Relaxed structures: P63/mmc Mg(0001) on R-3 Zn2SiO4(11-20)

18 cells of Mg(0001) on 2 of Zn2SiO4(11-20), with [11-20] along [0001]; the film is strained by −1.5% and −1.6% in the plane and +0.9% along its normal. The learned potential PET-MAD placed the film on the substrate, for up to three pairs of terminations. DFT then relaxed up to 6 Å on each side of the interface, with the rest of the substrate held and the rest of the film rigid, and the same atoms of each slab alone.

The interface (Mg90O144Si36Zn72), relaxed in r2SCAN+rVV10:
342
Lattice="3.3351 8.6613 0 -13.8841 8.6613 0 0 0 46.08" pbc="T T F"
O 0.074 4.381 6.998
O -5.2 13.042 6.998
O -7.617 6.922 7.137
O 0.992 6.922 7.137
O -13.158 8.272 7.093
O -4.549 8.272 7.093
Zn -6.396 8.157 7.743
Zn 2.213 8.157 7.743
Si -7.967 5.581 7.903
Si 0.643 5.581 7.903
Zn -0.366 3.01 8.098
Zn -5.641 11.672 8.098
O -3.559 5.877 8.327
O -8.833 14.539 8.327
Si -3.969 7.501 8.383
Si -9.244 16.163 8.383
Zn -4.907 4.579 8.544
Zn -10.181 13.241 8.544
O -6.715 4.941 8.832
O 1.895 4.941 8.832
O -9.876 11.324 8.83
O -1.266 11.324 8.83
Zn -11.358 10.128 8.948
Zn -2.749 10.128 8.948
O -2.046 3.193 9.01
O -11.213 8.242 8.966
O -2.603 8.242 8.966
O -8.058 9.28 8.959
O 0.551 9.281 8.959
O -7.321 11.854 9.01
O -9.046 5.96 9.127
O -0.436 5.96 9.127
O 0.732 2.069 9.309
O -5.301 7.55 9.339
O -4.542 10.73 9.309
O -10.576 16.211 9.339
Zn -2.122 5.13 9.45
Zn -9.284 7.847 9.44
Zn -0.674 7.847 9.44
Zn -7.396 13.791 9.45
Si -3.159 2.108 9.478
Si -8.434 10.769 9.478
Zn -6.933 5.185 10.751
Zn 1.677 5.185 10.751
Si 0.685 2.236 10.945
Si -4.589 10.897 10.945
O -3.369 2.154 11.107
Zn -5.728 8.023 11.097
Zn 2.882 8.023 11.097
O -8.643 10.815 11.107
O -11.683 10.373 11.337
O -3.073 10.373 11.337
O 0.448 3.774 11.404
O -2.503 5.146 11.367
O -9.655 7.919 11.418
O -1.045 7.919 11.418
O -4.826 12.435 11.404
O -7.778 13.807 11.367
O -7.254 6.921 11.483
O 1.355 6.921 11.483
O -0.405 1.232 11.579
O -5.117 4.74 11.556
O -5.68 9.893 11.579
O -10.392 13.402 11.556
O -4.105 7.253 11.837
O -9.38 15.915 11.837
Zn -10.229 11.502 12.016
Zn -1.62 11.502 12.016
Si -3.87 5.677 12.084
Zn -11.337 8.566 12.063
Zn -2.728 8.566 12.063
Si -9.145 14.338 12.084
Si -8.49 7.419 12.421
Si 0.12 7.419 12.421
Zn -2.073 1.642 12.464
Zn -1.02 4.559 12.491
Zn -7.348 10.303 12.464
Zn -6.295 13.22 12.491
O -7.928 8.656 13.316
O 0.681 8.656 13.316
O -8.933 6.162 13.374
O -0.324 6.162 13.374
O -1.593 3.107 13.638
O -6.867 11.769 13.638
O -3.682 5.554 13.701
O -8.956 14.215 13.701
O -11.23 8.667 14.023
O -2.621 8.667 14.023
O -10.225 11.161 13.965
O -1.616 11.161 13.965
Zn -4.254 4.102 14.848
Zn -9.529 12.764 14.848
Zn -3.202 7.02 14.875
Si -10.669 9.904 14.918
Si -2.059 9.904 14.918
Zn -8.476 15.681 14.875
Si -1.369 3.008 15.257
Zn -8.833 5.865 15.324
Zn -0.223 5.865 15.324
Zn -7.709 8.755 15.253
Zn 0.9 8.755 15.253
Si -6.644 11.669 15.257
O -1.096 1.449 15.636
O -6.37 10.11 15.636
O -0.102 3.948 15.701
O -5.377 12.609 15.701
O -2.748 3.544 15.943
O -7.351 6.967 15.908
O 1.259 6.967 15.908
O -9.422 9.429 15.857
O -0.813 9.429 15.857
O -11.858 10.375 15.939
O -3.249 10.375 15.939
O -8.023 12.206 15.943
O -5.65 4.897 15.996
O -4.75 7.432 15.989
O -10.925 13.559 15.996
O -10.024 16.093 15.989
O -1.85 6.514 16.167
O -7.125 15.175 16.167
Si -5.924 6.431 16.506
Zn -13.397 9.318 16.458
Zn -4.788 9.318 16.458
Zn -12.231 12.191 16.502
Zn -3.621 12.191 16.502
Si -11.198 15.092 16.506
Zn -3.124 3.675 17.839
Si -1.988 6.561 17.791
Zn -9.565 9.463 17.795
Zn -0.956 9.463 17.795
Zn -8.399 12.336 17.839
Si -7.263 15.223 17.791
O -6.062 6.479 18.13
O -11.336 15.14 18.13
O -3.162 5.56 18.308
O -10.871 8.095 18.3
O -2.262 8.095 18.3
O -8.437 14.221 18.308
O 0.111 0.787 18.354
O -9.171 6.025 18.389
O -0.561 6.025 18.389
O -5.164 9.448 18.354
O -9.938 11.278 18.358
O -1.328 11.278 18.358
O -12.373 12.224 18.44
O -3.764 12.224 18.44
O -7.809 9.044 18.596
O 0.8 9.044 18.596
O -1.542 2.882 18.661
O -6.816 11.543 18.661
Si -1.268 1.323 19.04
Zn -0.202 4.237 19.044
Zn -7.689 7.127 18.973
Zn 0.921 7.127 18.973
Si -6.543 9.984 19.04
Zn -5.477 12.898 19.044
Zn -4.71 5.973 19.422
Zn -12.267 8.89 19.449
Zn -3.658 8.89 19.449
Si -11.127 11.749 19.379
Si -2.518 11.749 19.379
Zn -9.985 14.634 19.422
O -5.291 4.325 20.274
O -11.571 10.492 20.332
O -2.961 10.492 20.332
O -10.565 12.987 20.274
O -4.23 7.438 20.596
O -9.505 16.099 20.596
O -1.044 1.223 20.659
O -6.319 9.885 20.659
O -7.588 6.83 20.923
O 1.022 6.83 20.923
O 0.016 4.336 20.981
O -5.258 12.997 20.981
Zn -0.564 2.689 21.833
Zn -6.891 8.433 21.806
Zn 1.718 8.433 21.806
Zn -5.839 11.35 21.833
Si -8.031 5.573 21.876
Si 0.578 5.573 21.876
Zn -5.062 4.44 22.213
Si -4.013 7.348 22.214
Zn -10.342 13.085 22.219
Si -9.29 15.996 22.213
Zn -11.468 10.208 22.28
Zn -2.856 10.222 22.28
O -3.722 5.794 22.612
O -11.368 8.291 22.617
O -2.753 8.305 22.61
O -8.999 14.441 22.605
O -6.778 5.115 22.815
O 1.824 5.101 22.815
O -9.98 11.293 22.848
O -1.364 11.308 22.831
O -2.107 3.094 22.947
O -9.216 6.062 22.892
O -0.606 6.063 22.891
O -5.391 7.879 22.908
O -8.295 9.221 22.937
O 0.316 9.228 22.941
O -7.386 11.751 22.942
O -10.67 16.519 22.911
O 0.783 2.153 23.124
O -4.481 10.846 23.125
Zn -2.119 4.975 23.39
Zn -9.642 7.884 23.4
Zn -1.031 7.886 23.395
Zn -7.394 13.634 23.384
Si -3.294 2.099 23.457
Si -8.565 10.751 23.46
Si 0.678 2.189 24.75
Zn 1.708 5.108 24.753
Zn -6.862 5.181 24.753
Zn 2.884 8.003 24.813
Zn -5.706 8.078 24.808
Si -4.565 10.927 24.75
O -8.685 10.773 25.085
O -0.1 10.799 25.079
O 0.398 3.74 25.227
O -4.855 12.48 25.209
O -0.546 1.228 25.275
O -2.405 5.111 25.303
O -9.823 7.943 25.332
O -1.193 7.946 25.327
O -5.776 9.958 25.295
O -3.13 10.42 25.348
O -7.705 13.742 25.296
O 1.316 6.944 25.364
O -7.282 7.012 25.35
O -11.792 10.29 25.351
O -10.393 13.284 25.436
O -5.076 4.775 25.489
O -4.072 7.273 25.526
O -9.425 15.798 25.593
Si -3.798 5.714 25.881
Si -9.141 14.224 25.881
Zn -10.28 11.339 26.136
Si 0.04 7.447 26.229
Si -8.566 7.483 26.223
Zn -1.63 11.501 26.158
Zn -11.484 8.544 26.303
Zn -2.806 8.687 26.277
Zn -2.049 1.87 26.417
Zn -7.28 10.596 26.433
Zn -1.046 4.234 26.476
Zn -6.288 12.974 26.464
O -0.48 6.24 27.243
O -9.075 6.257 27.229
O -8.119 8.712 27.24
O 0.497 8.687 27.238
O -3.529 5.671 27.544
O -8.92 14.027 27.539
Mg -2.058 6.82 28.4
Mg -9.669 9.361 28.415
Mg -0.856 9.766 28.376
Mg -8.599 12.193 28.427
Mg -7.424 15.063 28.42
Mg -3.161 3.916 28.468
Mg -0.65 2.462 28.745
Mg 0.491 5.273 28.717
Mg -4.982 6.395 28.734
Mg -6.756 8.763 28.713
Mg -11.581 11.581 28.688
Mg -2.761 12.128 28.727
Mg -10.471 14.485 28.739
Mg -7.863 5.82 28.765
Mg 1.664 8.187 28.781
Mg -12.634 8.733 28.823
Mg -3.8 9.289 28.779
Mg -5.73 11.61 28.77
Mg -2.535 2.403 31.149
Mg -1.417 5.287 31.14
Mg -8.186 10.02 31.142
Mg -9.321 7.123 31.186
Mg -0.306 8.185 31.172
Mg -10.132 12.424 31.24
Mg -7.11 12.922 31.16
Mg 0.679 3.162 31.314
Mg -4.465 4.805 31.268
Mg 1.757 6.048 31.309
Mg -6.359 7.325 31.311
Mg -3.333 7.668 31.263
Mg -11.195 9.538 31.285
Mg -5.222 10.193 31.328
Mg -2.207 10.57 31.251
Mg -9.009 15.31 31.271
Mg -0.439 0.275 31.357
Mg -4.129 13.1 31.353
Mg -0.797 1.973 33.859
Mg -5.796 3.897 33.859
Mg -2.741 4.378 33.859
Mg 0.315 4.86 33.859
Mg -7.739 6.303 33.859
Mg -4.684 6.784 33.859
Mg -1.629 7.266 33.859
Mg 1.426 7.747 33.859
Mg -12.738 8.228 33.859
Mg -9.683 8.709 33.859
Mg -6.628 9.19 33.859
Mg -3.572 9.671 33.859
Mg -0.517 10.153 33.859
Mg -11.626 11.115 33.859
Mg -8.571 11.596 33.859
Mg -5.516 12.077 33.859
Mg -10.514 14.002 33.859
Mg -7.459 14.483 33.859
Mg -2.464 2.617 36.472
Mg 0.591 3.098 36.472
Mg -4.407 5.022 36.472
Mg -1.352 5.504 36.472
Mg 1.703 5.985 36.472
Mg -9.406 6.947 36.472
Mg -6.351 7.428 36.472
Mg -3.296 7.91 36.472
Mg -0.241 8.391 36.472
Mg 2.814 8.872 36.472
Mg -11.35 9.353 36.472
Mg -8.294 9.834 36.472
Mg -5.239 10.316 36.472
Mg -2.184 10.797 36.472
Mg -10.238 12.24 36.472
Mg -7.183 12.722 36.472
Mg -4.128 13.203 36.472
Mg -9.126 15.127 36.472
Mg -0.796 1.974 39.108
Mg -5.794 3.898 39.108
Mg -2.739 4.379 39.108
Mg 0.316 4.861 39.108
Mg -7.738 6.304 39.108
Mg -4.682 6.785 39.108
Mg -1.627 7.267 39.108
Mg 1.428 7.748 39.108
Mg -12.736 8.229 39.108
Mg -9.681 8.71 39.108
Mg -6.626 9.191 39.108
Mg -3.571 9.672 39.108
Mg -0.516 10.154 39.108
Mg -11.624 11.116 39.108
Mg -8.569 11.597 39.108
Mg -5.514 12.078 39.108
Mg -10.513 14.003 39.108
Mg -7.458 14.484 39.108

The strained slab of P63/mmc Mg(0001) alone (Mg90), relaxed in r2SCAN+rVV10:
90
Lattice="3.3351 8.6613 0 -13.8841 8.6613 0 0 0 24" pbc="T T F"
Mg -0.763 1.96 6.757
Mg -5.763 3.885 6.751
Mg -2.707 4.365 6.758
Mg 0.348 4.846 6.756
Mg -7.705 6.291 6.756
Mg -4.65 6.773 6.754
Mg -1.594 7.253 6.758
Mg 1.46 7.734 6.752
Mg -12.703 8.216 6.755
Mg -9.649 8.697 6.756
Mg -6.593 9.179 6.757
Mg -3.537 9.658 6.753
Mg -0.483 10.14 6.758
Mg -11.59 11.103 6.76
Mg -8.536 11.585 6.756
Mg -5.482 12.066 6.757
Mg -10.48 13.991 6.754
Mg -7.425 14.471 6.756
Mg -2.431 2.604 9.39
Mg 0.623 3.084 9.39
Mg -4.38 5.009 9.388
Mg -1.322 5.492 9.389
Mg 1.735 5.971 9.388
Mg -9.373 6.933 9.39
Mg -6.318 7.415 9.39
Mg -3.263 7.896 9.389
Mg -0.206 8.376 9.39
Mg 2.849 8.858 9.389
Mg -11.316 9.338 9.39
Mg -8.261 9.821 9.391
Mg -5.204 10.303 9.39
Mg -2.15 10.781 9.389
Mg -10.206 12.226 9.389
Mg -7.148 12.708 9.39
Mg -4.089 13.188 9.392
Mg -9.092 15.113 9.389
Mg -0.764 1.959 11.999
Mg -5.763 3.884 11.999
Mg -2.707 4.365 11.999
Mg 0.348 4.846 11.999
Mg -7.706 6.29 11.999
Mg -4.651 6.771 11.999
Mg -1.596 7.252 11.999
Mg 1.46 7.734 11.999
Mg -12.705 8.215 11.999
Mg -9.649 8.696 11.999
Mg -6.594 9.177 11.999
Mg -3.539 9.658 11.999
Mg -0.484 10.14 11.999
Mg -11.593 11.102 11.999
Mg -8.538 11.583 11.999
Mg -5.482 12.064 11.999
Mg -10.481 13.989 11.999
Mg -7.426 14.47 11.999
Mg -2.431 2.604 14.612
Mg 0.624 3.085 14.612
Mg -4.374 5.009 14.612
Mg -1.319 5.491 14.612
Mg 1.736 5.972 14.612
Mg -9.373 6.934 14.612
Mg -6.318 7.415 14.612
Mg -3.263 7.897 14.612
Mg -0.207 8.378 14.612
Mg 2.848 8.859 14.612
Mg -11.316 9.34 14.612
Mg -8.261 9.821 14.612
Mg -5.206 10.302 14.612
Mg -2.151 10.784 14.612
Mg -10.205 12.227 14.612
Mg -7.149 12.708 14.612
Mg -4.094 13.19 14.612
Mg -9.093 15.114 14.612
Mg -0.762 1.96 17.249
Mg -5.761 3.885 17.249
Mg -2.706 4.366 17.249
Mg 0.35 4.848 17.249
Mg -7.704 6.291 17.249
Mg -4.649 6.772 17.249
Mg -1.594 7.253 17.249
Mg 1.461 7.735 17.249
Mg -12.703 8.216 17.249
Mg -9.648 8.697 17.249
Mg -6.593 9.178 17.249
Mg -3.537 9.659 17.249
Mg -0.482 10.14 17.249
Mg -11.591 11.103 17.249
Mg -8.536 11.584 17.249
Mg -5.481 12.065 17.249
Mg -10.48 13.99 17.249
Mg -7.424 14.471 17.249
